Relaxed surfaces of GeLiBO4 (I-4)

Miller indices refer to the conventional cell with roughly a = 4.5 Å, c = 6.9 Å. A slab's termination, or an adsorbate's site, needn't be the most stable one. Unless it was free, the lattice is the bulk crystal's, which may come from another functional.

A (101) slab (4 B, 4 Ge, 4 Li and 16 O atoms), relaxed in r2SCAN with the first 10 atoms held:
28
Lattice="4.4964 0 0 -2.2482 4.1216 0 0 0 28.3908" pbc="T T F"
O 0.958 0.4 12.538
Ge 0 3.338 12.683
O -0.767 1.869 13.266
B 0 0.664 13.625
O 1.29 3.684 13.824
Li 2.248 2.112 14.567
O 0.767 0.824 14.872
O 3.206 2.069 16.306
Ge 0 0.885 16.451
O 1.481 3.538 17.035
Li 0.037 2.664 7.182
O 3.022 1.605 7.281
Ge 2.368 1.622 8.844
O 1.032 2.801 8.834
O 1.567 0.171 9.505
B 0.05 3.076 9.871
O -0.916 2.001 10.113
Li 0.034 0.38 10.652
O 0.814 3.267 11.162
B 2.24 2.33 17.365
O 1.279 1.242 17.63
Li -0.061 3.71 18.081
O 3.011 2.507 18.65
Ge 2.249 2.515 20.216
O 1.012 3.778 20.178
B -0.184 3.957 20.832
O 1.51 1.082 20.862
O -0.942 2.924 21.307

A (100) slab (5 B, 5 Ge, 5 Li and 20 O atoms), relaxed in r2SCAN:
35
Lattice="4.4964 0 0 0 6.9088 0 0 0 24.9686" pbc="T T F"
O 3.487 5.933 6.934
O 0.839 4.312 7.07
B 4.099 4.903 7.405
Li 2.501 0.243 7.759
Ge 1.767 4.23 8.533
O 3.507 4.17 8.545
O 1.161 5.811 9.23
O 1.476 2.646 9.32
O 3.302 0.929 9.446
B 2.277 1.757 10.22
Li 4.409 3.275 10.23
Ge 0.077 6.832 10.21
O 1.315 0.931 10.962
O 3.029 2.523 11.214
O 3.746 5.975 11.512
O 0.952 4.333 11.72
Li 2.248 0.035 12.484
Ge 2.248 3.441 12.484
B 0 5.152 12.484
O 3.544 4.333 13.249
O 0.75 5.975 13.457
O 1.467 2.523 13.755
O 3.181 0.931 14.006
B 2.22 1.757 14.749
Li 0.088 3.275 14.739
Ge 4.42 6.832 14.759
O 1.194 0.929 15.522
O 3.02 2.646 15.649
O 3.335 5.811 15.739
O 0.989 4.17 16.423
Ge 2.729 4.23 16.436
Li 1.995 0.243 17.21
B 0.397 4.903 17.564
O 3.658 4.312 17.899
O 1.009 5.933 18.035

A (211) slab (12 B, 12 Ge, 12 Li and 48 O atoms), relaxed in r2SCAN with the first 36 atoms held:
84
Lattice="7.9042 0 0 2.0962 9.1528 0 0 0 25.2711" pbc="T T F"
O 4.69 0.227 10.518
O 5.738 4.803 10.518
O 7.763 1.92 10.891
O 8.811 6.496 10.891
Li 6.625 0.293 10.96
O 2.561 1.191 10.968
Li 7.673 4.869 10.96
O 3.609 5.767 10.968
B 3.952 1.104 11.443
B 5 5.681 11.443
O 4.632 2.411 11.462
O 5.68 6.987 11.462
Ge 1.279 1.916 11.925
Ge 2.327 6.492 11.925
O 1.902 3.473 12.449
O 2.95 8.049 12.449
O 3.926 0.589 12.822
O 4.974 5.166 12.822
Li 3.837 3.539 12.891
O 7.676 4.437 12.898
Li 4.885 8.115 12.891
O 8.724 9.013 12.898
O 0.795 1.081 13.393
B 1.164 4.351 13.373
O 1.843 5.657 13.393
B 2.212 8.927 13.373
Ge 5.346 0.586 13.856
Ge 6.395 5.162 13.856
O 5.969 2.143 14.38
O 7.017 6.719 14.38
Li 7.904 2.209 14.821
O 3.84 3.107 14.829
O 1.137 3.836 14.753
Li 8.952 6.785 14.821
O 4.888 7.683 14.829
O 2.186 8.412 14.753
O 6.387 0.169 6.949
O 7.435 4.746 6.949
O 2.312 3.851 7.286
O 3.361 8.428 7.286
Li 5.035 1.256 7.529
Li 6.084 5.832 7.53
O 3.29 0.582 7.625
O 4.338 5.158 7.624
B 3.54 4.148 7.889
B 4.588 8.724 7.89
Ge 7.728 0.053 7.977
Ge 8.776 4.629 7.977
Li 2.367 2.031 8.372
Li 3.414 6.608 8.366
O 0.568 1.545 8.571
O 1.617 6.122 8.571
O 3.808 3.193 8.887
O 4.857 7.769 8.887
O 6.336 2.394 9.069
O 7.384 6.97 9.069
B 7.749 2.416 9.472
O 8.359 3.749 9.481
B 8.797 6.992 9.472
O 9.407 8.326 9.481
Ge 5.154 3.24 10.011
Ge 6.202 7.816 10.011
B 5.239 3 15.306
B 6.297 7.59 15.323
O 6.968 8.896 15.311
O 5.957 4.293 15.352
Ge 2.56 3.825 15.775
Ge 3.619 8.382 15.772
O 2.241 0.705 16.455
O 3.082 5.336 16.488
O 5.146 2.419 16.631
Li 4.171 0.796 16.75
O 7.96 1.486 16.698
O 6.329 7.17 16.757
B 1.394 1.722 16.853
B 2.395 6.432 16.933
O 8.932 6.505 16.87
O 1.972 2.911 17.166
O 3.131 7.549 17.236
Li 6.219 4.684 17.298
Ge 6.492 1.921 17.693
Ge 7.726 7.596 17.82
O 5.789 0.267 17.984
O 6.799 3.29 18.605

A (103) slab (10 B, 10 Ge, 10 Li and 40 O atoms), relaxed in r2SCAN with the first 26 atoms held:
70
Lattice="7.9042 0 0 2.5578 8.6214 0 0 0 24.1223" pbc="T T F"
O 5.805 1.423 10.256
O 7.084 5.734 10.256
Ge 7.087 0.242 10.48
Ge 8.366 4.553 10.48
O 0.603 1.167 10.943
O 1.882 5.478 10.943
O 3.734 0.437 11.129
O 5.013 4.748 11.129
Li 5.808 2.967 11.505
Li 7.087 7.278 11.505
O 7.743 3.392 11.642
O 9.022 7.703 11.642
B 8.481 2.174 12.018
B 9.76 6.485 12.018
O 1.968 2.561 12.306
O 3.247 6.872 12.306
Ge 3.25 1.381 12.53
Ge 4.529 5.691 12.53
O 4.671 2.305 12.993
O 5.95 6.616 12.993
O 7.802 1.575 13.179
O 9.081 5.886 13.179
Li 1.971 4.105 13.555
Li 3.25 8.416 13.555
O 2.628 0.22 13.692
O 3.906 4.53 13.692
O 4.763 2.519 6.962
O 6.046 6.835 6.959
Li 5.582 0.865 7.097
Li 6.868 5.184 7.092
O 7.427 0.665 7.242
O 8.71 4.982 7.242
B 0.335 0.079 8.069
B 1.617 4.393 8.068
O 1.716 0.278 8.152
O 2.998 4.59 8.152
Ge 4.328 3.39 8.34
Ge 5.605 7.7 8.339
O 4.418 0.068 8.868
O 5.698 4.378 8.869
O 8.956 3.593 9.133
O 10.233 7.901 9.135
Li 1.826 1.817 9.442
Li 3.106 6.126 9.45
O 3.694 2.296 9.621
O 4.973 6.606 9.62
B 4.402 1.053 9.928
B 5.682 5.364 9.929
B 4.614 3.295 14.113
B 5.821 7.597 14.066
O 6.041 3.615 14.467
Ge 8.492 6.862 14.503
O 7.195 7.996 14.506
Ge 7.322 2.441 14.617
O 4.989 6.936 15.034
O 9.937 7.736 14.967
O 8.743 3.38 15.135
O 3.942 2.83 15.355
Li 5.999 5.283 15.463
O 7.952 5.59 15.635
B 8.886 4.571 15.811
O 7.127 1.273 15.931
Li 4.111 0.771 16.032
B 10.231 8.614 16.007
O 2.105 4.863 16.485
Ge 3.647 3.97 16.823
Ge 4.713 7.271 16.76
O 4.71 5.444 17.034
O 3.184 8.219 16.965
O 5.971 8.224 17.328
